Relaxed crystal structures

AgBe2AlTe4 (I-42m), relaxed in HSE06+D3:
{"group": "I-42m", "cell": {"a": 5.825, "c": 11.805}, "sites": [["Ag", "2a", 0, 0, 0], ["Be", "4d", 0, 0.5, 0.25], ["Al", "2b", 0, 0, 0.5], ["Te", "8i", 0.2584, 0.2584, 0.1396]]}

AgBe2GaTe4 (I-42m), relaxed in HSE06+D3:
{"group": "I-42m", "cell": {"a": 5.842, "c": 11.729}, "sites": [["Ag", "2a", 0, 0, 0], ["Be", "4d", 0, 0.5, 0.25], ["Ga", "2b", 0, 0, 0.5], ["Te", "8i", 0.2576, 0.2576, 0.1398]]}

AgCd2GaTe4 (I-42m), relaxed in HSE06+D3:
{"group": "I-42m", "cell": {"a": 6.359, "c": 12.392}, "sites": [["Ag", "2a", 0, 0, 0], ["Cd", "4d", 0, 0.5, 0.25], ["Ga", "2b", 0, 0, 0.5], ["Te", "8i", 0.2606, 0.2606, 0.118]]}

CuCd2AlTe4 (I-42m), relaxed in HSE06+D3:
{"group": "I-42m", "cell": {"a": 6.188, "c": 12.416}, "sites": [["Cu", "2a", 0, 0, 0], ["Cd", "4d", 0, 0.5, 0.25], ["Al", "2b", 0, 0, 0.5], ["Te", "8i", 0.2489, 0.2489, 0.1125]]}
